Relaxed surfaces of Li2MgTi3O8 (P4332)

Miller indices refer to the conventional cell with roughly a = 8.4 Å. A slab's termination, or an adsorbate's site, needn't be the most stable one. Unless it was free, the lattice is the bulk crystal's, which may come from another functional.

A (210) slab (24 Li, 12 Mg, 96 O and 36 Ti atoms), relaxed in r2SCAN:
168
Lattice="8.3793 0 0 0 18.7367 0 0 0 26.4516" pbc="T T F"
O 7.528 16.218 7.355
O 6.928 9.675 7.803
Li 3.735 13.882 7.982
O 0.955 14.22 8.017
O 4.942 4.904 8.128
O 1.111 5.19 8.088
O 7.334 0.394 8.238
O 3.327 9.71 8.241
O 5.472 14.495 8.178
Ti 7.364 14.566 8.198
Mg 2.966 4.69 8.281
Ti 5.354 9.586 8.406
O 3.448 2.86 8.743
Li 5.965 6.367 8.723
Ti 7.381 17.378 8.742
Li 1.782 15.787 8.776
O 1.18 7.887 8.998
O 7.497 12.748 8.971
O 7.113 3.117 9.086
Ti 5.193 3.415 9.058
Li 8.344 9.407 9.145
O 3.034 12.586 9.075
O 5.452 17.18 9.093
O 5.017 7.951 9.153
Ti 0.903 12.778 9.175
Ti 2.96 8.002 9.329
O 0.88 17.312 9.27
Ti 0.904 6.05 9.551
Ti 7.422 1.433 9.722
Ti 5.208 15.53 9.747
O 2.933 6.188 9.753
Ti 3.073 10.846 9.761
O 1.179 10.929 9.798
O 7.255 15.436 9.795
O 5.109 10.638 9.914
O 3.313 15.276 9.873
Mg 3.006 1.437 9.952
O 7.365 6.163 10.032
O 0.933 1.296 10.137
O 5.305 1.458 10.068
Li 6.289 12.136 10.396
Li 5.018 18.353 10.514
O 7.39 18.334 10.749
O 5.245 4.013 10.827
Mg 7.309 4.244 10.848
O 3.084 9.027 10.818
O 1.191 13.512 10.824
O 0.958 4.499 10.868
O 5.14 13.707 10.935
Ti 0.885 18.208 10.857
Ti 3.262 13.547 10.967
O 2.989 18.367 10.957
Mg 5.105 8.956 11.141
O 7.217 8.913 11.156
Li 4.164 5.627 11.328
Li 8.378 14.999 11.401
Li 1.254 2.727 11.488
O 3.098 11.76 11.55
O 7.236 2.344 11.705
Ti 7.25 7.017 11.731
O 5.2 16.255 11.692
Mg 3.127 16.428 11.698
Ti 5.411 2.269 11.843
O 0.879 6.987 11.786
Mg 1.041 11.658 11.815
O 3.174 2.205 11.865
O 5.371 7.116 11.973
O 7.366 11.625 12.038
O 1.075 16.547 11.951
Li 2.027 8.446 12.406
Li 6.386 17.761 12.419
O 3.286 14.525 12.535
Ti 1.061 5.332 12.575
O 7.483 5.313 12.625
O 5.091 0.554 12.707
Ti 5.329 14.662 12.717
O 1.151 0.283 12.797
Ti 3.089 0.474 12.842
O 3.036 5.123 12.848
Ti 7.312 9.762 12.812
O 0.887 9.959 12.939
O 7.216 14.448 12.877
O 5.373 9.725 13.016
Li 4.143 11.304 13.101
Li 8.333 1.812 13.351
O 1.184 3.391 13.436
O 5.076 3.156 13.512
Ti 3.122 3.354 13.64
O 7.225 7.993 13.604
Ti 7.279 12.642 13.609
O 3.026 17.405 13.574
O 0.901 12.562 13.744
O 5.341 12.833 13.654
Ti 1.14 17.191 13.735
O 3.293 7.802 13.827
Ti 5.25 7.784 13.877
O 7.476 17.328 13.917
Li 6.217 4.67 14.046
Li 2.197 14.091 14.033
O 3.177 1.491 14.414
O 1.181 5.999 14.479
O 5.264 15.305 14.5
Mg 5.231 1.458 14.636
Ti 1.221 10.847 14.609
O 7.364 10.911 14.587
Ti 3.061 6.099 14.721
O 5.069 6.129 14.666
O 3.046 10.772 14.747
Mg 7.317 15.424 14.754
O 1.01 15.598 14.759
O 7.287 1.356 14.901
Li 5.443 10.388 14.963
Li 8.353 7.489 15.123
Li 4.188 16.853 15.051
Mg 0.915 4.159 15.31
O 3.027 4.203 15.295
O 7.179 13.485 15.495
O 0.951 18.145 15.517
Ti 7.452 18.306 15.485
O 7.273 4.089 15.634
O 5.148 8.617 15.584
Mg 3.12 8.872 15.604
O 1.056 9.103 15.625
Ti 5.075 13.645 15.595
O 5.38 18.341 15.628
O 3.201 13.518 15.702
Li 0.829 13.499 15.938
Li 2.099 0.98 16.055
O 5.122 11.82 16.314
O 3.175 6.952 16.419
O 1.115 11.658 16.384
O 0.919 2.478 16.538
Mg 7.196 11.678 16.5
O 7.503 16.576 16.578
O 5.369 2.187 16.654
Ti 7.262 2.27 16.691
O 7.122 6.927 16.699
Ti 3.233 11.683 16.729
Ti 1.019 16.323 16.705
O 3.066 16.416 16.657
Ti 5.094 7.066 16.901
Ti 7.149 5.114 17.123
O 5.07 14.54 17.181
Ti 5.093 0.338 17.277
Li 4.154 3.709 17.306
O 0.827 5.164 17.299
O 7.224 0.53 17.377
Ti 1.004 9.701 17.393
O 2.923 9.999 17.366
O 1.263 14.672 17.358
O 3.307 0.367 17.48
O 5.37 5.228 17.454
Li 1.776 6.749 17.729
O 7.637 10.256 17.709
Ti 3.192 14.474 17.709
Li 5.972 16.066 17.675
Ti 1.165 3.53 18.045
O 7.517 3.406 18.21
Mg 7.156 8.426 18.171
O 3.145 12.721 18.214
O 0.752 8.211 18.323
Ti 3.174 17.287 18.254
O 1.282 17.358 18.273
O 5.301 7.926 18.364
O 5.145 17.633 18.435
Li 7.925 17.97 18.47
O 2.738 3.44 18.649
O 3.338 15.634 19.096

A (100) slab (16 Li, 8 Mg, 64 O and 24 Ti atoms), relaxed in r2SCAN:
112
Lattice="8.3793 0 0 0 8.3793 0 0 0 31.4651" pbc="T T F"
Li 5.47 6.849 8.057
O 1.285 5.351 8.205
O 5.386 1.198 8.29
O 3.259 7.106 8.31
O 7.136 2.982 8.419
O 5.093 5.005 8.369
Mg 1.146 7.317 8.395
Ti 3.032 5.325 8.544
O 0.8 0.941 8.57
Ti 5.246 3.113 8.608
O 3.274 3.228 8.583
O 7.301 7.488 8.565
Ti 7.243 1.141 8.653
Li 0.058 4.208 9.208
Li 4.085 0.135 9.356
Ti 1.099 0.99 10.445
O 5.084 3.159 10.428
O 3.148 5.106 10.411
Ti 7.377 7.18 10.444
O 7.396 0.967 10.462
O 2.961 1.161 10.537
Ti 3.027 3.15 10.464
Mg 5.211 5.208 10.52
O 0.91 7.462 10.476
O 1.129 3.018 10.57
O 7.301 5.351 10.61
O 5.37 7.273 10.615
Li 6.285 2.104 11.623
Li 2.085 6.278 11.592
O 2.974 3.102 12.428
O 1.054 1.194 12.456
O 7.226 7.207 12.458
Ti 5.224 7.347 12.504
Mg 3.139 1.047 12.602
O 7.449 3.298 12.644
Ti 7.286 5.188 12.638
O 5.397 5.363 12.568
Ti 1.046 3.066 12.652
O 0.936 5.124 12.699
O 3.324 7.351 12.719
O 5.216 0.902 12.754
Li 4.169 4.168 13.625
Li 8.367 8.356 13.618
O 1.02 3.256 14.524
O 7.497 5.209 14.555
O 5.147 7.416 14.577
O 3.284 0.857 14.67
Ti 5.281 1.039 14.672
Mg 7.338 3.139 14.721
Ti 1.06 5.262 14.653
O 1.23 7.185 14.69
Ti 3.178 7.351 14.691
O 5.255 2.952 14.822
O 3.04 5.311 14.781
O 7.201 1.058 14.864
Li 2.105 2.083 15.737
Li 6.275 6.273 15.728
O 1.179 5.248 16.601
O 3.124 7.141 16.643
O 5.339 1.121 16.684
Mg 1.042 7.329 16.744
Ti 7.32 1.072 16.812
O 7.15 2.995 16.775
Ti 5.201 3.161 16.774
O 5.096 5.047 16.795
Ti 3.099 5.229 16.793
O 0.883 1.02 16.91
O 3.232 3.227 16.889
O 7.359 7.445 16.941
Li 0.012 4.166 17.847
Li 4.211 8.358 17.84
O 5.055 3.161 18.746
O 3.163 5.091 18.711
O 7.444 0.934 18.766
Ti 1.093 0.999 18.827
Ti 7.333 7.256 18.814
O 0.93 7.488 18.822
O 2.982 1.174 18.898
Mg 5.24 5.237 18.863
O 1.153 3.017 19.007
Ti 3.156 3.157 18.961
O 7.325 5.383 19.009
O 5.405 7.291 19.037
Li 2.094 6.294 19.842
Li 6.294 2.088 19.873
Mg 3.169 1.019 20.945
O 1.078 1.162 20.855
O 3.009 3.084 20.851
O 5.418 5.351 20.929
O 7.251 7.208 20.895
Ti 1.002 2.991 21.021
O 7.469 3.273 20.989
O 0.984 5.156 21.003
Ti 7.28 5.18 21.02
O 3.295 7.349 21.037
Ti 5.352 7.34 21.001
O 5.231 0.916 21.054
Li 4.295 4.324 22.109
Li 8.322 0.019 22.257
Ti 1.136 5.33 22.813
Ti 5.347 1.135 22.921
O 1.078 3.298 22.9
O 7.58 5.131 22.895
Ti 3.133 7.303 22.857
O 5.105 7.417 22.882
O 1.243 7.172 23.046
O 3.286 0.815 23.096
Mg 7.233 3.127 23.07
O 5.121 2.917 23.155
O 2.994 5.388 23.175
O 7.094 1.161 23.26
Li 2.909 2.659 23.408

A (111) slab (24 Li, 12 Mg, 96 O and 36 Ti atoms), relaxed in r2SCAN with the first 84 atoms held:
168
Lattice="11.8501 0 0 5.9251 10.2625 0 0 0 30.413" pbc="T T F"
Li 5.925 3.421 11.589
Li 11.855 3.418 11.581
Li 8.883 8.549 11.581
Li 14.813 8.557 11.581
Ti 2.974 1.691 12.188
Ti 8.899 1.729 12.188
Ti 5.903 6.842 12.188
Mg 11.85 6.842 12.188
Li 0 0 12.787
Li 5.93 0.003 12.794
Li 2.963 5.126 12.794
Li 8.883 5.134 12.794
O 10.153 0.857 13.432
O 1.591 1.041 13.432
O 4.306 1.025 13.387
O 8.809 3.217 13.387
O 4.66 6.02 13.387
O 6.031 8.364 13.432
O 7.545 0.935 13.454
O 2.963 3.261 13.454
O 7.267 6.067 13.454
O 5.925 3.421 13.567
O 11.929 3.498 13.586
O 10.506 6.034 13.561
O 13.222 6.082 13.561
O 8.915 8.445 13.586
O 11.823 8.409 13.561
O 14.706 8.582 13.586
Mg 2.963 0 14.607
Ti 8.91 0 14.607
Ti 1.47 2.547 14.607
Ti 4.444 2.553 14.625
Ti 7.417 2.572 14.625
Mg 10.369 2.566 14.607
Ti 5.914 5.138 14.625
Ti 11.839 5.125 14.589
Mg 4.444 7.697 14.607
Ti 7.395 7.716 14.607
Ti 10.369 7.71 14.589
Ti 13.342 7.691 14.589
O 8.781 1.681 15.627
O 2.99 1.817 15.627
O 6.004 6.764 15.627
O 11.85 6.842 15.646
O 5.898 1.853 15.652
O 4.581 4.229 15.652
O 7.297 4.181 15.652
O 11.956 1.899 15.781
O 10.585 4.242 15.826
O 13.193 4.196 15.759
O 8.888 7.002 15.759
O 14.734 7.046 15.826
O 7.516 9.221 15.781
O 10.232 9.237 15.826
O 13.47 9.327 15.759
O 16.078 9.405 15.781
Li 0 0 16.426
Li 8.888 5.137 16.419
Li 14.808 5.129 16.419
Li 11.855 10.26 16.419
Mg 5.925 3.421 17.026
Ti 11.828 3.421 17.026
Ti 14.824 8.533 17.026
Ti 8.899 8.571 17.026
Li 2.958 1.713 17.632
Li 8.888 1.705 17.632
Li 5.93 6.844 17.632
Li 11.85 6.842 17.625
O 10.585 2.599 18.225
O 16.157 7.867 18.225
O 8.809 10.059 18.225
O 13.193 2.646 18.292
O 11.956 4.943 18.27
O 10.153 7.699 18.27
O 7.545 7.777 18.292
O 13.441 7.883 18.27
O 14.813 10.102 18.292
O 0 0 18.405
O 6.004 0.077 18.424
O 4.581 2.613 18.399
O 7.297 2.661 18.399
O 2.99 5.024 18.424
O 5.898 4.989 18.399
O 8.781 5.161 18.424
Mg 0 0 7.566
Li 13.042 2.817 7.848
Li 7.768 7.822 7.848
Li 14.74 9.886 7.848
Li 5.925 3.421 8.139
O 11.863 1.605 8.542
O 7.308 9.449 8.542
O 16.379 9.471 8.542
O 5.886 1.633 8.608
O 4.396 4.348 8.608
O 7.493 4.281 8.608
O 13.41 4.377 8.62
O 8.936 6.723 8.62
O 13.205 9.425 8.62
O 8.85 1.469 8.66
O 2.773 1.864 8.66
O 6.153 6.93 8.66
O 11.85 6.842 8.781
Ti 7.18 0.952 9.568
Ti 3.159 3.569 9.568
Ti 7.436 5.742 9.568
Mg 4.389 0.994 9.735
Mg 8.795 3.304 9.735
Mg 4.591 5.965 9.735
Ti 10.245 0.763 9.811
Ti 1.464 1.009 9.811
Ti 13.1 5.694 9.796
Ti 10.231 6.333 9.796
Ti 6.067 8.49 9.811
Ti 12.219 8.498 9.796
O 9.011 5.146 10.621
O 14.738 5.23 10.621
O 11.801 10.149 10.621
O 0 0 10.699
O 11.713 5.225 10.821
O 13.319 7.531 10.821
O 10.518 7.769 10.821
O 8.955 0.101 10.917
O 2.879 0.236 10.862
O 7.488 2.302 10.908
O 10.206 2.375 10.862
O 1.535 2.457 10.917
O 4.175 2.627 10.908
O 6.112 5.333 10.908
O 4.69 7.651 10.862
O 7.285 7.705 10.917
Ti 5.855 1.711 19.447
Ti 7.441 4.215 19.447
Ti 4.479 4.337 19.447
Mg 10.366 4.281 19.444
Mg 14.81 6.837 19.444
Mg 10.375 9.408 19.444
Ti 13.293 4.24 19.453
Ti 8.875 6.893 19.453
Ti 13.382 9.392 19.453
Ti 11.828 1.672 19.565
Ti 7.384 9.445 19.565
Ti 16.338 9.407 19.565
O 1.436 0.819 20.413
O 10.423 0.835 20.413
O 5.925 3.421 20.439
O 11.928 3.366 20.424
O 8.801 8.512 20.424
O 5.916 8.609 20.413
O 14.821 8.647 20.424
O 7.284 0.788 20.648
O 2.965 3.56 20.648
O 13.401 5.818 20.641
O 7.526 5.915 20.648
O 10.188 6.011 20.641
O 11.962 8.696 20.641
O 4.625 0.853 20.686
O 8.799 3.579 20.686
O 4.351 5.831 20.686
Li 2.964 1.704 21.09
Li 8.892 1.715 21.09
Li 5.919 6.844 21.09
Li 11.85 6.842 21.074
Ti 14.78 5.125 21.795
Ti 8.898 5.163 21.795
Ti 11.872 10.238 21.795
O 14.737 5.096 23.421
O 8.895 5.214 23.421
O 11.918 10.215 23.421

A (311) slab (40 Li, 20 Mg, 160 O and 60 Ti atoms), relaxed in r2SCAN with the first 144 atoms held:
280
Lattice="11.8501 0 0 5.9251 19.6512 0 0 0 29.0612" pbc="T T F"
Mg 5.925 4.466 11.605
Ti 11.828 4.466 11.605
Mg 4.444 9.379 11.605
Ti 7.395 9.396 11.615
Ti 10.369 9.399 11.596
Ti 13.342 9.382 11.587
Ti 8.899 14.275 11.596
Ti 14.824 14.308 11.615
Ti 7.417 19.201 11.624
Mg 10.369 19.205 11.605
Ti 13.32 19.188 11.596
Ti 16.294 19.185 11.615
Li 2.958 6.251 11.918
Li 8.888 6.258 11.922
Li 5.93 16.077 11.918
Li 11.85 16.075 11.926
O 6.004 8.065 12.034
O 11.85 8.123 12.089
O 8.781 17.932 12.058
O 14.84 18.051 12.125
O 10.585 3.161 12.245
O 5.898 18.069 12.165
O 1.342 3.168 12.326
O 2.884 8.212 12.346
O 8.888 8.207 12.267
O 4.228 12.936 12.269
O 13.47 12.994 12.326
O 10.232 13.105 12.312
O 11.956 18.046 12.299
O 4.581 3.087 12.403
O 7.297 3.129 12.426
O 7.516 13.097 12.359
Ti 5.914 1.79 12.85
Ti 11.839 1.783 12.887
Mg 8.888 11.612 12.869
Ti 14.835 11.612 12.869
O 1.371 0.444 13.311
O 10.506 0.486 13.334
O 7.267 0.405 13.411
O 11.956 5.178 13.438
O 7.516 10.128 13.378
O 10.232 10.119 13.425
O 13.47 10.23 13.411
O 14.734 15.012 13.391
O 4.66 0.412 13.492
O 4.228 10.288 13.469
O 8.888 15.018 13.471
O 2.99 5.173 13.612
O 5.898 5.155 13.573
O 11.85 15.101 13.648
O 8.781 5.292 13.679
O 6.004 15.159 13.703
Li 5.93 7.147 13.819
Li 11.85 7.149 13.811
Li 8.888 16.966 13.815
Li 14.808 16.973 13.819
Ti 1.47 4.036 14.141
Ti 4.444 4.039 14.122
Ti 7.417 4.023 14.113
Mg 10.369 4.02 14.132
Ti 2.974 8.916 14.122
Ti 8.899 8.949 14.141
Mg 4.444 13.845 14.132
Ti 7.395 13.829 14.122
Ti 10.369 13.825 14.141
Mg 5.925 18.758 14.132
Ti 11.828 18.758 14.132
Ti 13.342 13.842 14.151
Li 2.963 0.899 14.449
Li 8.883 0.892 14.445
Li 11.855 10.717 14.445
Li 5.925 10.716 14.453
O 11.929 2.706 14.561
O 5.925 2.763 14.615
O 14.706 12.573 14.584
O 8.915 12.691 14.652
O 11.823 12.71 14.691
O 2.963 2.847 14.793
O 10.153 7.577 14.795
O 4.306 7.745 14.839
O 6.031 12.686 14.826
O 10.585 17.452 14.772
O 8.809 2.852 14.872
O 7.545 7.634 14.852
O 13.441 7.737 14.886
O 16.431 17.379 14.929
O 13.193 17.46 14.852
O 7.297 17.42 14.953
Mg 2.963 6.253 15.395
Ti 8.91 6.253 15.395
Ti 5.914 16.082 15.376
Ti 11.839 16.075 15.414
O 13.222 14.736 15.837
O 1.591 4.768 15.905
O 7.545 4.871 15.938
O 8.809 9.653 15.918
O 7.267 14.697 15.938
O 10.506 14.778 15.861
O 4.306 4.76 15.951
O 10.153 4.928 15.995
O 2.963 9.658 15.997
O 4.66 14.704 16.019
O 11.956 19.47 15.965
O 5.898 19.446 16.099
O 14.84 19.465 16.139
O 5.925 9.742 16.175
O 11.929 9.8 16.229
O 8.781 19.584 16.206
Li 5.925 1.789 16.338
Li 11.855 1.788 16.345
Li 8.883 11.613 16.345
Li 14.813 11.607 16.342
Ti 8.899 3.556 16.649
Ti 13.32 8.469 16.649
Ti 7.417 18.315 16.64
Ti 16.294 18.331 16.649
Ti 2.974 3.59 16.668
Ti 4.444 8.466 16.668
Ti 7.417 8.482 16.677
Mg 10.369 8.486 16.658
Ti 5.903 13.399 16.658
Mg 11.85 13.399 16.658
Mg 10.369 18.311 16.658
Ti 13.32 18.328 16.668
Li 5.93 5.358 16.971
Li 11.85 5.357 16.979
Li 8.883 15.184 16.971
Li 14.813 15.191 16.975
O 8.781 7.213 17.111
O 11.929 16.997 17.087
O 5.925 17.055 17.142
O 2.99 7.332 17.178
O 5.898 7.351 17.218
O 4.228 2.218 17.322
O 4.66 12.093 17.298
O 14.813 17.139 17.32
O 1.62 2.275 17.379
O 7.516 2.378 17.412
O 10.232 2.386 17.365
O 11.956 7.327 17.352
O 7.267 12.101 17.379
O 8.809 17.144 17.399
O 10.506 12.019 17.456
O 13.222 12.061 17.479
O 4.499 13.659 7.472
O 7.3 13.709 7.476
O 3.591 1.04 8.027
Ti 5.891 12.602 8.004
O 9.931 1.179 8.263
O 7.119 11.032 8.332
O 8.744 5.963 8.399
O 2.935 6.034 8.459
O 4.585 11.125 8.526
O 11.898 15.903 8.521
O 5.862 6.256 8.645
O 5.875 15.879 8.645
O 14.764 15.9 8.577
O 11.961 6.139 8.708
O 8.813 16.004 8.674
Li 4.477 2.461 8.865
Li 8.869 7.771 8.918
Ti 7.349 14.801 8.911
Ti 16.142 14.793 8.921
Li 2.986 7.892 8.971
Li 5.916 17.683 9.025
Li 11.868 17.686 8.958
Mg 10.319 4.951 9.133
Mg 10.404 14.707 9.081
Ti 9.049 0.091 9.191
Ti 7.567 4.887 9.212
Ti 4.423 5.131 9.21
Ti 5.847 10.05 9.175
Ti 13.103 14.801 9.244
Ti 8.993 19.595 9.202
Ti 1.588 4.978 9.254
O 5.798 3.804 9.382
Li 11.265 1.988 9.507
O 3.052 3.742 9.498
Li 8.563 11.69 9.498
Li 14.938 11.728 9.544
O 11.924 13.48 9.493
O 5.951 13.452 9.616
O 8.805 3.691 9.655
O 4.67 8.529 9.705
O 10.222 18.33 9.743
O 7.508 18.451 9.73
O 11.964 3.743 9.755
O 7.288 8.557 9.797
O 14.763 13.588 9.793
O 16.177 18.47 9.785
O 13.433 18.571 9.776
O 10.403 8.364 9.931
O 8.839 13.59 9.856
O 13.309 8.394 9.977
Ti 5.998 7.237 10.244
Ti 11.817 7.273 10.218
Ti 8.89 16.858 10.343
Mg 14.781 16.944 10.323
O 7.28 5.782 10.847
O 2.912 0.761 10.877
O 8.958 0.782 10.933
O 13.293 5.681 10.926
O 4.57 5.847 10.873
O 16.111 15.5 10.933
O 13.399 15.55 10.948
O 7.565 15.653 10.932
O 10.634 5.759 11.025
O 6 10.596 10.961
O 10.159 15.679 10.988
O 11.828 0.824 11.114
O 8.872 10.549 11.091
O 6.025 0.856 11.226
Li 2.921 2.73 11.237
O 11.817 10.502 11.213
O 14.732 10.664 11.169
Li 11.863 12.476 11.157
Li 8.863 2.764 11.28
Li 5.901 12.578 11.342
Ti 3.034 0.82 17.917
Mg 8.866 0.891 17.934
Ti 5.956 10.895 17.946
Ti 11.84 10.666 18.007
O 7.343 9.286 18.45
O 7.557 19.243 18.433
O 2.892 4.299 18.485
O 8.914 4.326 18.541
O 4.562 9.34 18.459
O 13.182 9.295 18.524
O 6.019 14.071 18.539
O 13.444 19.066 18.453
O 16.123 19.098 18.494
O 10.187 19.246 18.55
Li 2.58 6.164 18.648
Li 9.22 6.165 18.629
O 10.585 9.309 18.59
O 11.869 4.445 18.651
O 8.961 14.174 18.781
O 14.655 14.264 18.789
O 6.03 4.479 18.859
O 11.817 14.059 18.906
Li 6.037 16.091 18.913
Mg 5.927 8.137 19.018
Mg 4.505 3.149 19.143
Ti 7.202 3.122 19.09
Ti 11.842 7.905 19.105
Ti 13.402 12.789 19.129
Ti 10.277 12.885 19.056
Li 11.78 16.063 19.131
Ti 14.806 17.788 19.086
Li 11.836 0.123 19.154
Ti 1.573 3.011 19.183
Ti 10.201 3.089 19.235
Li 8.911 10.083 19.216
Li 14.83 10.082 19.211
Ti 8.901 17.712 19.176
Li 5.933 0.187 19.295
Ti 7.409 13.03 19.522
O 11.857 11.621 19.626
Mg 4.46 12.948 19.62
O 2.9 1.908 19.655
O 8.881 2.02 19.738
O 6.012 11.615 19.654
O 16.199 16.643 19.657
O 6.013 2.014 19.795
O 11.827 1.965 19.818
O 10.597 6.74 19.82
O 8.978 11.841 19.829
O 13.109 6.783 19.919
O 14.674 11.808 19.866
O 7.501 16.92 19.917
O 10.107 16.65 19.969
O 13.701 16.742 20.144
Ti 11.885 5.323 20.205
Ti 15.054 15.346 20.233
Mg 8.615 15.395 20.4
O 1.336 4.065 20.908
O 10.544 4.108 20.933
O 7.486 13.944 20.978
O 15.81 14.173 21.22
Mg 11.852 2.844 21.525
